Relaxed point defects in GeGa2Se2Si (R3m)

Each is one defect in a periodic cell, named by the atoms that it adds and removes. Nearby atoms may have rearranged, and its site needn't be the most stable one. Unless it was free, the lattice is the bulk crystal's, which may come from another functional.

One interstitial Si atom (Ga16Ge8Se16Si9, charge +1, atomic moments summing to 0.5 μB), relaxed in r2SCAN+rVV10:
49
Lattice="1.9156 -9.9536 0 -9.5778 -3.3179 0 0 -4.4238 -11.1305" pbc="T T T"
Si -0.011 -11.055 -11.109
Se -7.665 -15.458 -9.473
Se -3.823 -15.465 -9.522
Se -5.767 -12.158 -9.519
Se -1.915 -12.145 -9.493
Se -0.004 -8.875 -9.495
Se -7.64 -8.825 -9.521
Se -3.825 -8.834 -9.52
Se -1.899 -5.481 -9.513
Ga -3.893 -13.298 -8.362
Ga -5.726 -9.948 -8.393
Ga -7.583 -6.65 -8.373
Ga -3.811 -6.618 -8.403
Ga 0.022 -6.55 -8.397
Ga -0.003 -13.263 -8.341
Ga -7.629 -13.246 -8.339
Ga -1.95 -9.937 -8.348
Si -7.654 -13.274 -5.956
Si -3.847 -13.273 -5.969
Si -1.928 -9.961 -5.966
Si -5.738 -9.947 -6.002
Si -7.654 -6.633 -5.986
Si -3.834 -6.624 -6.013
Si 0.002 -6.65 -6.003
Si -1.922 -3.309 -5.956
Ge -7.65 -11.053 -5.179
Ge -5.735 -7.742 -5.176
Ge -1.923 -7.739 -5.194
Ge -3.839 -4.427 -5.163
Ge 0.003 -4.432 -5.197
Ge -5.746 -14.392 -5.133
Ge -3.843 -11.066 -5.149
Ge 0 -11.046 -5.146
Ga -7.636 -11.083 -2.755
Ga -1.947 -7.771 -2.771
Ga -0.001 -4.434 -2.769
Ga -3.852 -11.07 -2.718
Ga -0.026 -11.141 -2.71
Ga -5.7 -7.724 -2.735
Ga -7.679 -4.454 -2.702
Ga -3.906 -4.415 -2.731
Se -5.754 -12.187 -1.595
Se -7.675 -8.876 -1.61
Se -3.809 -8.863 -1.593
Se -0.002 -8.83 -1.613
Se -5.751 -5.55 -1.58
Se -1.915 -5.56 -1.634
Se -0.018 -2.262 -1.596
Se -3.855 -2.238 -1.588

One interstitial Si atom (Ga16Ge8Se16Si9, charge +3, atomic moments summing to 0.7 μB), relaxed in r2SCAN+rVV10:
49
Lattice="1.9156 -9.9536 0 -9.5778 -3.3179 0 0 -4.4238 -11.1305" pbc="T T T"
Se -5.685 -12.129 -9.572
Se -3.86 -8.804 -9.56
Se -7.638 -15.474 -9.535
Se -3.832 -15.473 -9.504
Se -1.904 -12.145 -9.532
Se -7.662 -8.841 -9.499
Se 0.031 -8.821 -9.524
Se -1.89 -5.573 -9.041
Ga -7.573 -13.237 -8.471
Ga -1.935 -9.897 -8.462
Ga -3.814 -13.254 -8.394
Ga -5.726 -9.959 -8.403
Ga -7.666 -6.634 -8.369
Ga 0.019 -13.075 -8.348
Ga -4.027 -6.737 -8.275
Ga 0.216 -6.747 -8.254
Si -7.595 -13.253 -6.079
Si -1.968 -9.933 -6.077
Si -3.84 -13.273 -5.989
Si -5.744 -9.95 -5.986
Si -7.641 -6.648 -5.967
Si -1.912 -3.363 -5.989
Si -3.86 -6.657 -5.893
Si 0.03 -6.655 -5.87
Ge 0.008 -11.035 -5.477
Ge -5.748 -14.394 -5.17
Ge -3.827 -11.068 -5.182
Ge -1.91 -7.767 -5.162
Ge -3.848 -4.419 -5.167
Ge -7.621 -11.098 -5.13
Ge -5.768 -7.774 -5.085
Ge 0.017 -4.414 -5.149
Ga 0.003 -11.063 -3.129
Ga -7.533 -11.064 -2.694
Ga -3.906 -10.991 -2.741
Ga -5.818 -7.775 -2.656
Ga -2.053 -7.785 -2.721
Ga -3.845 -4.588 -2.731
Ga -0.048 -4.594 -2.714
Ga -7.579 -4.369 -2.73
Se -3.746 -2.205 -1.775
Se 0.002 -8.968 -1.725
Se -0.104 -2.195 -1.719
Se -5.687 -12.189 -1.517
Se -7.708 -8.907 -1.52
Se -3.882 -8.872 -1.527
Se -5.773 -5.558 -1.545
Se -1.945 -5.622 -1.542
Si -1.942 -1.147 -0.32

One interstitial Si atom (Ga16Ge8Se16Si9, charge -1, atomic moments summing to 0.5 μB), relaxed in r2SCAN+rVV10:
49
Lattice="1.9156 -9.9536 0 -9.5778 -3.3179 0 0 -4.4238 -11.1305" pbc="T T T"
Se -3.796 -8.788 -9.574
Se -7.653 -15.467 -9.514
Se -3.842 -15.433 -9.51
Se -5.779 -12.152 -9.541
Se -7.67 -8.818 -9.5
Se -0.005 -8.849 -9.488
Se -1.892 -5.569 -9.537
Se -2.057 -12.078 -9.063
Ga -5.694 -9.913 -8.477
Ga -7.662 -13.267 -8.377
Ga 0.022 -13.317 -8.422
Ga -7.658 -6.602 -8.382
Ga -3.829 -6.607 -8.408
Ga 0.001 -6.643 -8.355
Ga -3.995 -13.293 -8.277
Ga -1.939 -9.784 -8.259
Si -5.673 -9.934 -6.112
Si -1.881 -3.397 -6.07
Si -7.637 -13.292 -5.994
Si 0.036 -6.669 -5.965
Si -7.651 -6.638 -5.994
Si -3.8 -6.647 -6.018
Si -3.876 -13.293 -5.926
Si -1.881 -9.914 -5.903
Ge 0.029 -11.159 -5.269
Ge -7.541 -11.047 -5.262
Ge -3.812 -11.055 -5.176
Ge -5.724 -7.752 -5.214
Ge 0.029 -4.456 -5.165
Ge -3.823 -4.434 -5.212
Ge -5.764 -14.411 -5.09
Ge -1.895 -7.711 -5.063
Ga 0.052 -11.241 -2.859
Ga -7.478 -11.042 -2.858
Ga -5.774 -7.774 -2.786
Ga -3.832 -4.42 -2.784
Ga -3.797 -11.057 -2.747
Ga -7.687 -4.463 -2.675
Ga 0.024 -4.483 -2.737
Ga -1.907 -7.736 -2.6
Si 0.248 -8.999 -2.286
Se -5.725 -5.567 -1.658
Se -3.802 -2.237 -1.673
Se -5.656 -12.188 -1.615
Se -7.631 -8.904 -1.648
Se -3.907 -8.857 -1.645
Se -1.944 -5.463 -1.631
Se 0.022 -2.319 -1.593
Se -0.734 -8.486 -0.391

One interstitial Se atom (Ga16Ge8Se17Si8, charge +2), relaxed in r2SCAN+rVV10:
49
Lattice="1.9156 -9.9536 0 -9.5778 -3.3179 0 0 -4.4238 -11.1305" pbc="T T T"
Se -5.679 -12.051 -9.669
Se -3.997 -8.706 -9.694
Se -7.68 -15.431 -9.502
Se -3.891 -15.417 -9.493
Se -1.967 -12.105 -9.514
Se -7.699 -8.785 -9.495
Se -0.031 -8.763 -9.515
Se -1.961 -5.354 -9.288
Ga -2.11 -9.806 -8.661
Ga -7.549 -13.153 -8.582
Ga -3.893 -13.215 -8.396
Ga -5.764 -9.909 -8.424
Ga -7.68 -6.594 -8.37
Ga -3.921 -6.603 -8.383
Ga 0.005 -6.57 -8.362
Ga -0.036 -12.997 -8.299
Si -2.199 -9.83 -6.309
Si -7.467 -13.225 -6.197
Ge -0.049 -10.754 -6.108
Si -3.878 -13.288 -5.996
Si -5.765 -10.027 -6.008
Si -3.902 -6.754 -5.998
Si -7.656 -6.661 -5.985
Si -0.01 -6.648 -5.984
Si -1.948 -3.465 -5.763
Ge -7.698 -11.111 -5.161
Ge -1.916 -7.762 -5.171
Ge -5.764 -14.434 -5.108
Ge -3.826 -11.094 -5.137
Ge -5.792 -7.842 -5.144
Ge -3.958 -4.565 -5.148
Ge 0.073 -4.466 -5.073
Se -0.627 -11.834 -4.096
Ga -7.647 -11.183 -2.724
Ga -3.804 -11.1 -2.682
Ga -1.961 -7.874 -2.733
Ga -5.79 -7.838 -2.717
Ga -7.687 -4.471 -2.666
Ga -3.898 -4.511 -2.671
Ga 0.002 -4.52 -2.636
Ga 0.038 -11.219 -1.813
Se -5.735 -12.226 -1.583
Se -7.661 -8.987 -1.588
Se -3.853 -8.909 -1.579
Se -5.795 -5.641 -1.59
Se -1.941 -5.634 -1.632
Se -0.005 -8.847 -1.495
Se -4.015 -2.361 -1.292
Se 0.17 -2.385 -1.338

One interstitial Se atom (Ga16Ge8Se17Si8, charge +4), relaxed in r2SCAN+rVV10:
49
Lattice="1.9156 -9.9536 0 -9.5778 -3.3179 0 0 -4.4238 -11.1305" pbc="T T T"
Se -7.603 -15.485 -9.712
Se -5.685 -12.158 -9.689
Se -1.906 -12.163 -9.694
Se -3.819 -8.826 -9.689
Se 0.052 -8.84 -9.666
Se -3.808 -15.48 -9.625
Se -7.596 -8.845 -9.607
Se -1.866 -5.543 -9.518
Ga -1.896 -9.934 -8.667
Ga -7.589 -13.281 -8.643
Ga 0.045 -13.135 -8.61
Ga -3.805 -13.27 -8.528
Ga -5.679 -9.984 -8.526
Ga -3.896 -6.696 -8.492
Ga 0.158 -6.691 -8.489
Ga -7.635 -6.633 -8.507
Si -1.963 -9.931 -6.268
Si -7.518 -13.236 -6.243
Si -1.874 -3.426 -6.219
Si -3.827 -13.314 -6.126
Si -5.694 -9.953 -6.117
Si -3.789 -6.652 -6.085
Si -7.631 -6.648 -6.116
Si 0.043 -6.621 -6.091
Se 0.071 -11.082 -5.517
Ge -7.625 -11.075 -5.28
Ge -3.789 -11.12 -5.271
Ge -1.845 -7.763 -5.268
Ge -5.72 -7.749 -5.267
Ge -3.806 -4.414 -5.271
Ge -5.737 -14.419 -5.238
Ge 0.043 -4.407 -5.24
Ge -1.407 -10.319 -3.418
Ga -7.6 -11.099 -2.847
Ga -4.04 -11.045 -2.788
Ga -5.8 -7.733 -2.84
Ga -2.059 -7.619 -2.793
Ga -3.787 -4.477 -2.837
Ga -0.016 -4.467 -2.805
Ga -7.647 -4.435 -2.803
Se -7.668 -8.916 -1.725
Se 0.006 -8.856 -1.674
Se -3.875 -8.85 -1.67
Se -5.702 -5.53 -1.72
Se -5.784 -12.23 -1.62
Se -1.907 -5.512 -1.628
Se -3.854 -2.269 -1.597
Se 0.275 -2.397 -1.464
Ga -1.722 -1.23 -0.853

One interstitial Se atom (Ga16Ge8Se17Si8, charge -2), loosely relaxed in r2SCAN+rVV10:
49
Lattice="1.9156 -9.9536 0 -9.5778 -3.3179 0 0 -4.4238 -11.1305" pbc="T T T"
Se -2.553 -11.775 -10.015
Se -7.379 -15.364 -9.761
Se -1.845 -5.796 -9.695
Se -3.707 -15.367 -9.517
Se -0.022 -8.998 -9.509
Se -7.633 -8.859 -9.483
Se -5.923 -12.144 -9.357
Se -3.924 -8.691 -9.35
Ga -3.775 -13.138 -8.455
Ga -1.991 -10.047 -8.451
Ga 0.012 -6.761 -8.454
Ga -7.557 -6.558 -8.476
Ga -7.751 -13.416 -8.352
Ga -5.759 -9.938 -8.329
Ga -3.754 -6.463 -8.341
Ga -0.708 -3.961 -8.185
Se -0.89 -12.792 -7.691
Si -7.679 -6.616 -6.073
Si -3.861 -13.271 -6.029
Si -1.949 -9.966 -6.017
Si -0.037 -6.663 -6.046
Si -7.744 -13.341 -5.943
Si -5.795 -9.957 -5.942
Si -3.843 -6.577 -5.938
Si -2.073 -3.269 -5.582
Ge -0.014 -4.429 -5.27
Ge -5.769 -14.387 -5.162
Ge -7.719 -11.096 -5.155
Ge -3.858 -11.072 -5.165
Ge -1.944 -7.754 -5.151
Ge -5.782 -7.722 -5.167
Ge -0.081 -10.974 -4.928
Ge -3.986 -4.447 -4.93
Ga -0.012 -4.439 -2.796
Ga -7.739 -11.08 -2.71
Ga -3.881 -11.091 -2.746
Ga -5.826 -7.755 -2.723
Ga -1.968 -7.741 -2.706
Ga -7.706 -4.487 -2.726
Ga -0.075 -10.995 -2.535
Ga -3.985 -4.46 -2.544
Se -5.791 -12.215 -1.64
Se -7.708 -8.881 -1.57
Se -3.903 -8.883 -1.635
Se -1.969 -5.516 -1.616
Se -0.037 -2.232 -1.58
Se -0.061 -8.779 -1.466
Se -5.871 -5.61 -1.464
Se -3.931 -2.21 -1.509

One interstitial Se atom (Ga16Ge8Se17Si8, charge -4), loosely relaxed in r2SCAN+rVV10:
49
Lattice="1.9156 -9.9536 0 -9.5778 -3.3179 0 0 -4.4238 -11.1305" pbc="T T T"
Se -5.71 -12.211 -9.719
Se -1.869 -5.379 -9.638
Se -7.698 -15.476 -9.454
Se -3.852 -15.451 -9.513
Se -7.67 -8.811 -9.462
Se -3.76 -8.82 -9.536
Se -1.893 -12.116 -9.436
Se -0.037 -8.773 -9.331
Ga -5.695 -10.03 -8.525
Ga -3.745 -6.553 -8.506
Ga -7.562 -13.222 -8.406
Ga -3.861 -13.227 -8.39
Ga -0.002 -13.254 -8.275
Ga -1.956 -9.917 -8.259
Ga -7.671 -6.599 -8.313
Ga -0.058 -6.504 -8.338
Si -5.703 -10.009 -6.175
Si -3.763 -6.544 -6.148
Si -7.575 -13.196 -6.029
Si -3.846 -13.232 -5.993
Si -0.008 -6.567 -5.977
Si -1.96 -9.943 -5.891
Si -7.633 -6.601 -5.92
Si -1.916 -3.3 -5.863
Ge -5.62 -7.769 -5.476
Ge -7.648 -10.97 -5.203
Ge 0.081 -10.97 -5.245
Ge -1.931 -7.685 -5.171
Ge -3.888 -4.416 -5.087
Ge -5.711 -14.332 -5.048
Ge -3.881 -11.071 -5.01
Ge 0.029 -4.39 -5.027
Ga -5.644 -8.639 -3.199
Ga 0.212 -10.713 -2.852
Ga -7.402 -10.324 -2.804
Ga -1.922 -7.745 -2.727
Ga -4.288 -4.917 -2.676
Ga -7.493 -4.471 -2.559
Ga -0.133 -4.342 -2.565
Ga -3.767 -11.353 -2.477
Se -6.057 -6.571 -2.105
Se -3.387 -2.039 -1.935
Se 0.148 -8.569 -1.85
Se -3.695 -8.995 -1.665
Se -2.166 -5.535 -1.679
Se -6.069 -11.87 -1.631
Se 0.013 -2.05 -1.634
Se -8.345 -8.861 -1.093
Se -5.667 -3.729 -1.112

One interstitial Se atom (Ga16Ge8Se17Si8, charge +1, atomic moments summing to 0.6 μB), relaxed in r2SCAN+rVV10:
49
Lattice="1.9156 -9.9536 0 -9.5778 -3.3179 0 0 -4.4238 -11.1305" pbc="T T T"
Se -7.649 -15.469 -9.567
Se -1.98 -12.166 -9.561
Se -5.728 -12.121 -9.61
Se -3.939 -8.818 -9.618
Se -1.937 -5.587 -9.58
Se -3.879 -15.449 -9.472
Se -0.012 -8.853 -9.521
Se -7.664 -8.833 -9.479
Ga -0.014 -13.285 -8.565
Ga -2.031 -9.911 -8.56
Ga -7.604 -13.241 -8.496
Ga -3.884 -13.235 -8.38
Ga -5.75 -9.969 -8.387
Ga -3.885 -6.656 -8.416
Ga -7.693 -6.625 -8.378
Ga 0.009 -6.645 -8.405
Si -2.059 -9.897 -6.195
Si -1.94 -3.402 -6.176
Si -7.563 -13.227 -6.105
Si -3.872 -13.277 -5.978
Si -5.74 -9.983 -5.974
Si -3.852 -6.651 -6.013
Si -7.688 -6.638 -5.996
Si -0.031 -6.612 -6.005
Ge -0.018 -10.981 -5.83
Ge -7.699 -11.054 -5.181
Ge -5.768 -7.756 -5.195
Ge -1.925 -7.753 -5.187
Ge -3.857 -4.424 -5.188
Ge -0.039 -4.388 -5.166
Ge -5.775 -14.401 -5.118
Ge -3.81 -11.074 -5.124
Se -0.613 -11.825 -3.723
Ga -5.791 -7.785 -2.764
Ga -7.694 -11.119 -2.737
Ga -3.777 -11.106 -2.665
Ga -1.967 -7.811 -2.735
Ga -7.708 -4.456 -2.669
Ga -3.859 -4.398 -2.704
Ga -0.075 -4.389 -2.715
Se -7.698 -8.892 -1.678
Se -5.782 -12.186 -1.623
Ga -0.009 -11.109 -1.565
Se -3.867 -8.876 -1.611
Se -5.768 -5.599 -1.644
Se -1.953 -5.563 -1.639
Se -0.032 -8.701 -1.421
Se 0.19 -2.348 -1.295
Se -4.137 -2.382 -1.158

One interstitial Se atom (Ga16Ge8Se17Si8, charge +3, atomic moments summing to 0.6 μB), relaxed in r2SCAN+rVV10:
49
Lattice="1.9156 -9.9536 0 -9.5778 -3.3179 0 0 -4.4238 -11.1305" pbc="T T T"
Se -7.618 -15.477 -9.709
Se -3.813 -15.467 -9.662
Se -5.7 -12.143 -9.694
Se -1.908 -12.147 -9.69
Se -3.822 -8.819 -9.704
Se 0.044 -8.827 -9.661
Se -7.62 -8.82 -9.644
Se -1.872 -5.536 -9.351
Ga -7.597 -13.273 -8.637
Ga 0.037 -13.115 -8.577
Ga -5.706 -9.952 -8.553
Ga -1.904 -9.918 -8.644
Ga -3.812 -13.263 -8.543
Ga -3.935 -6.699 -8.48
Ga 0.173 -6.685 -8.457
Ga -7.631 -6.62 -8.525
Si -7.526 -13.241 -6.236
Si -1.97 -9.92 -6.244
Si -1.875 -3.421 -6.211
Si -3.828 -13.291 -6.144
Si -5.719 -9.952 -6.147
Si -3.828 -6.651 -6.098
Si -7.626 -6.648 -6.131
Si 0.058 -6.633 -6.076
Se 0.067 -11.065 -5.48
Ge -5.724 -14.417 -5.256
Ge -7.618 -11.091 -5.259
Ge -3.818 -11.097 -5.282
Ge -5.735 -7.766 -5.254
Ge -1.87 -7.736 -5.283
Ge -3.815 -4.413 -5.288
Ge 0.051 -4.412 -5.254
Ge -1.371 -10.318 -3.35
Ga -3.789 -4.466 -2.86
Ga -7.59 -11.133 -2.838
Ga -4.036 -11.061 -2.807
Ga -5.798 -7.767 -2.826
Ga -2.045 -7.613 -2.81
Ga -7.615 -4.452 -2.822
Ga 0.017 -4.493 -2.821
Se -7.659 -8.958 -1.721
Se -3.876 -8.852 -1.677
Se -0.007 -8.853 -1.694
Se -5.674 -5.547 -1.741
Se -1.904 -5.491 -1.654
Se -3.869 -2.26 -1.656
Se -5.779 -12.256 -1.62
Se 0.351 -2.444 -1.532
Ga -1.672 -1.278 -0.754

One interstitial Se atom (Ga16Ge8Se17Si8, charge -1, atomic moments summing to 0.6 μB), loosely relaxed in r2SCAN+rVV10:
49
Lattice="1.9156 -9.9536 0 -9.5778 -3.3179 0 0 -4.4238 -11.1305" pbc="T T T"
Se -2.545 -11.794 -9.985
Se -7.375 -15.404 -9.729
Se -1.824 -5.796 -9.685
Se -3.719 -15.379 -9.518
Se -0.032 -8.999 -9.512
Se -7.653 -8.862 -9.478
Se -5.942 -12.157 -9.385
Se -3.927 -8.682 -9.384
Ga -3.834 -13.137 -8.464
Ga -7.515 -6.583 -8.451
Ga -0.894 -3.879 -8.453
Ga -2.026 -10.021 -8.45
Ga 0.035 -6.802 -8.426
Ga -7.765 -13.401 -8.328
Ga -5.761 -9.941 -8.341
Ga -3.778 -6.478 -8.323
Se -0.878 -12.757 -7.658
Si -7.669 -6.616 -6.052
Si -3.852 -13.269 -6.033
Si -5.776 -9.967 -5.952
Si -1.945 -9.967 -6.013
Si -0.037 -6.675 -6.024
Si -7.739 -13.341 -5.927
Si -3.839 -6.578 -5.926
Si -2.041 -3.276 -5.553
Ge -5.758 -14.382 -5.159
Ge -7.703 -11.095 -5.159
Ge -3.846 -11.077 -5.153
Ge -5.773 -7.734 -5.172
Ge 0.003 -4.442 -5.241
Ge -1.947 -7.762 -5.14
Ge -0.075 -10.973 -4.914
Ge -3.975 -4.443 -4.93
Ga -0.01 -4.44 -2.789
Ga -7.74 -11.093 -2.716
Ga -3.868 -11.088 -2.732
Ga -5.813 -7.74 -2.729
Ga -1.962 -7.742 -2.695
Ga -7.692 -4.481 -2.722
Ga -0.075 -10.981 -2.523
Ga -3.981 -4.454 -2.54
Se -5.788 -12.208 -1.641
Se -7.702 -8.879 -1.612
Se -3.902 -8.876 -1.635
Se -1.947 -5.504 -1.629
Se -0.031 -2.249 -1.603
Se -5.865 -5.604 -1.46
Se -3.915 -2.209 -1.495
Se -0.057 -8.77 -1.45

Ga in place of one Ge atom (Ga17Ge7Se16Si8, charge -3), loosely relaxed in r2SCAN+rVV10:
48
Lattice="1.9156 -9.9536 0 -9.5778 -3.3179 0 0 -4.4238 -11.1305" pbc="T T T"
Se -7.663 -15.407 -9.489
Se -3.786 -15.387 -9.541
Se -5.731 -12.101 -9.457
Se -1.9 -12.065 -9.517
Se -7.645 -8.79 -9.527
Se 0.002 -8.772 -9.511
Se -1.902 -5.441 -9.478
Se -3.809 -8.754 -9.444
Ga -5.744 -9.873 -8.35
Ga -7.62 -6.56 -8.41
Ga -7.665 -13.204 -8.343
Ga -3.785 -13.208 -8.349
Ga -0.001 -13.183 -8.321
Ga -1.879 -9.877 -8.349
Ga 0.031 -6.564 -8.344
Ga -3.816 -6.526 -8.336
Si -7.644 -6.561 -6.057
Si -7.647 -13.218 -5.962
Si -3.824 -13.208 -5.964
Si -5.746 -9.893 -5.969
Si -1.894 -9.887 -5.958
Si -3.823 -6.571 -5.955
Si 0.027 -6.541 -5.962
Si -1.896 -3.28 -5.937
Ge -5.727 -14.318 -5.162
Ge -3.815 -10.995 -5.154
Ge -5.746 -7.671 -5.167
Ge -1.883 -7.669 -5.167
Ga 0.053 -4.335 -5.152
Ge -7.665 -11.007 -5.135
Ge 0.015 -11.017 -5.14
Ge -3.83 -4.36 -5.111
Ga -7.693 -5.55 -2.991
Ga -7.596 -11.063 -2.685
Ga 0.012 -11.051 -2.7
Ga -3.931 -11.025 -2.711
Ga -1.981 -7.717 -2.728
Ga -6.037 -7.537 -2.73
Ga -3.849 -4.415 -2.658
Ga 0.05 -4.383 -2.724
Se -5.742 -12.198 -1.698
Se -3.907 -8.798 -1.697
Se -0.021 -8.814 -1.651
Se -1.923 -5.544 -1.604
Se -3.86 -2.159 -1.643
Se -7.695 -8.916 -1.494
Se -5.607 -5.45 -1.389
Se -0.144 -2.201 -1.446

Ga in place of one Si atom (Ga17Ge8Se16Si7, charge -3), relaxed in r2SCAN+rVV10:
48
Lattice="1.9156 -9.9536 0 -9.5778 -3.3179 0 0 -4.4238 -11.1305" pbc="T T T"
Se -5.756 -12.079 -9.554
Se -7.603 -15.431 -9.483
Se -3.778 -15.431 -9.502
Se 0.003 -8.87 -9.503
Se -7.677 -8.81 -9.454
Se -3.874 -8.815 -9.546
Se -1.907 -12.139 -9.438
Se -1.903 -5.521 -9.446
Ga -7.606 -13.273 -8.41
Ga -3.832 -13.187 -8.414
Ga -1.963 -9.953 -8.415
Ga -5.746 -9.914 -8.376
Ga -0.044 -6.657 -8.397
Ga -3.77 -6.62 -8.395
Ga -7.636 -6.539 -8.4
Ga 0.055 -13.215 -7.637
Si -7.649 -13.255 -6.015
Si -3.897 -13.265 -6.025
Si -5.742 -9.961 -5.975
Si -1.948 -9.898 -6.023
Si -3.841 -6.657 -6.004
Si 0.025 -6.669 -6.011
Si -7.618 -6.638 -6.019
Ge -0.021 -10.997 -5.286
Ge -3.923 -4.451 -5.253
Ge 0.058 -4.454 -5.278
Ge -3.816 -11.069 -5.162
Ge -5.732 -7.756 -5.151
Ge -5.773 -14.394 -5.149
Ge -7.646 -11.077 -5.149
Ge -1.912 -7.713 -5.136
Ga -1.931 -3.327 -4.595
Ga -0.026 -11.187 -2.795
Ga -3.756 -4.392 -2.778
Ga -0.1 -4.4 -2.786
Ga -7.696 -11.072 -2.704
Ga -3.83 -11.1 -2.721
Ga -5.791 -7.769 -2.707
Ga -1.883 -7.771 -2.689
Ga -7.657 -4.484 -2.708
Se -5.751 -12.207 -1.626
Se -7.646 -8.896 -1.576
Se -3.83 -8.879 -1.629
Se 0.012 -8.854 -1.567
Se -5.772 -5.586 -1.583
Se -1.931 -5.619 -1.528
Se -3.892 -2.209 -1.526
Se 0.034 -2.203 -1.55

Ga in place of one Se atom (Ga17Ge8Se15Si8, charge +3), loosely relaxed in r2SCAN+rVV10:
48
Lattice="1.9156 -9.9536 0 -9.5778 -3.3179 0 0 -4.4238 -11.1305" pbc="T T T"
Ga -0.64 -8.564 -10.705
Se -3.78 -15.441 -9.57
Se -7.647 -15.417 -9.519
Se -5.752 -12.132 -9.535
Se -1.92 -12.045 -9.54
Se -7.685 -8.84 -9.545
Se -3.843 -8.798 -9.505
Se -1.92 -5.451 -9.51
Ga -3.808 -13.274 -8.397
Ga -0.012 -13.143 -8.38
Ga -5.807 -9.949 -8.355
Ga -7.583 -6.593 -8.426
Ga -3.823 -6.576 -8.354
Ga -0.026 -6.384 -8.318
Ga -7.26 -13.447 -8.18
Ga -2.262 -10.061 -8.186
Si -3.828 -13.268 -5.989
Si -5.728 -9.939 -5.957
Si 0.002 -6.734 -5.953
Si -7.621 -6.641 -6.032
Si -3.844 -6.62 -5.958
Si -1.938 -3.314 -6.003
Si -7.65 -13.265 -5.845
Si -1.913 -9.935 -5.849
Ge 0.014 -4.445 -5.339
Ge -5.707 -14.417 -5.123
Ge -3.847 -11.083 -5.112
Ge 0.007 -11.084 -5.124
Ge -7.624 -11.042 -5.102
Ge -5.742 -7.741 -5.131
Ge -1.949 -7.713 -5.087
Ge -3.834 -4.416 -5.149
Ga 0.052 -4.492 -2.917
Ga -7.679 -11.092 -2.657
Ga -3.867 -11.075 -2.663
Ga -0.065 -11.085 -2.693
Ga -5.745 -7.744 -2.689
Ga -7.587 -4.435 -2.679
Ga -3.886 -4.388 -2.711
Ga -1.922 -7.834 -2.644
Se -1.86 -5.488 -1.684
Se -0.015 -2.326 -1.704
Se -5.763 -12.206 -1.554
Se -7.713 -8.84 -1.603
Se -3.854 -2.226 -1.552
Se -3.855 -8.871 -1.546
Se 0.001 -8.899 -1.545
Se -5.72 -5.557 -1.537

Ga in place of one Se atom (Ga17Ge8Se15Si8, charge -3), loosely relaxed in r2SCAN+rVV10:
48
Lattice="1.9156 -9.9536 0 -9.5778 -3.3179 0 0 -4.4238 -11.1305" pbc="T T T"
Se -1.924 -5.504 -9.605
Se -3.845 -15.467 -9.501
Se -7.658 -15.445 -9.506
Se -5.762 -12.134 -9.511
Se -1.939 -12.136 -9.489
Se -7.675 -8.837 -9.493
Se -3.828 -8.841 -9.525
Se -0.002 -8.838 -9.504
Ga -3.853 -13.255 -8.378
Ga 0.004 -13.273 -8.414
Ga -5.747 -9.93 -8.363
Ga -7.67 -6.619 -8.376
Ga -3.794 -6.627 -8.398
Ga -0.034 -6.63 -8.365
Ga -7.661 -13.241 -8.339
Ga -1.917 -9.921 -8.347
Si -7.709 -13.253 -5.961
Si -3.856 -13.274 -5.999
Si -5.787 -9.974 -5.983
Si -1.908 -9.937 -5.97
Si -3.798 -6.671 -5.998
Si -0.025 -6.67 -5.981
Si -7.692 -6.637 -5.997
Si -1.924 -3.312 -6.027
Ge -5.776 -14.376 -5.161
Ge -3.838 -11.055 -5.172
Ge -5.756 -7.743 -5.199
Ge -3.839 -4.442 -5.21
Ge -0.026 -4.448 -5.171
Ge -7.695 -11.053 -5.063
Ge -0.019 -11.091 -5.1
Ge -1.92 -7.752 -5.042
Ga -5.781 -7.805 -2.767
Ga -3.829 -4.439 -2.777
Ga -3.849 -11.102 -2.73
Ga -7.676 -4.439 -2.72
Ga -0.012 -4.436 -2.725
Ga -8.031 -11.268 -2.551
Ga -0.028 -10.736 -2.614
Ga -1.591 -7.955 -2.559
Se -5.729 -12.204 -1.664
Se -3.878 -8.878 -1.702
Se -7.67 -8.841 -1.664
Se -5.736 -5.578 -1.688
Se -1.948 -5.518 -1.679
Se -3.854 -2.276 -1.699
Se 0.015 -2.25 -1.677
Ga -0.007 -8.952 -0.908

Ga in place of one Se atom (Ga17Ge8Se15Si8, charge +2, atomic moments summing to 0.6 μB), relaxed in r2SCAN+rVV10:
48
Lattice="1.9156 -9.9536 0 -9.5778 -3.3179 0 0 -4.4238 -11.1305" pbc="T T T"
Se -7.698 -15.499 -9.493
Se -3.861 -15.462 -9.488
Se -1.917 -12.16 -9.479
Se -5.758 -12.141 -9.474
Se -7.693 -8.843 -9.459
Se -0.02 -8.829 -9.499
Se -3.87 -8.836 -9.426
Se -1.946 -5.504 -9.427
Ga -7.678 -13.272 -8.422
Ga -3.839 -13.259 -8.368
Ga -1.915 -9.944 -8.377
Ga -7.68 -6.626 -8.368
Ga -3.881 -6.614 -8.36
Ga -0.02 -6.639 -8.36
Ga -0.017 -13.243 -8.33
Ga -5.793 -9.955 -8.343
Si -7.655 -13.302 -6.025
Si -3.858 -13.263 -5.969
Si -1.958 -9.93 -5.978
Si -7.695 -6.636 -5.969
Si -3.911 -6.602 -5.969
Si -0.059 -6.631 -5.969
Si -5.753 -9.938 -5.905
Si -1.949 -3.347 -5.907
Ge -7.723 -11.099 -5.205
Ge -0.021 -11.025 -5.195
Ge -1.996 -7.717 -5.163
Ge -5.758 -14.386 -5.141
Ge -3.839 -11.066 -5.123
Ge -5.797 -7.73 -5.102
Ge -3.883 -4.411 -5.093
Ge -0.013 -4.432 -5.123
Ga 0.116 -11.357 -2.759
Ga -7.35 -11.036 -2.776
Ga -3.745 -11.042 -2.693
Ga -5.762 -7.729 -2.665
Ga -2.12 -7.643 -2.706
Ga -7.644 -4.47 -2.709
Ga -0.003 -4.546 -2.699
Ga -3.877 -4.441 -2.659
Ga -0.03 -8.855 -2.252
Se -5.643 -12.213 -1.575
Se -7.664 -8.949 -1.566
Se 0.066 -2.326 -1.565
Se -3.88 -8.861 -1.536
Se -5.766 -5.548 -1.518
Se -1.96 -5.515 -1.539
Se -3.765 -2.19 -1.544
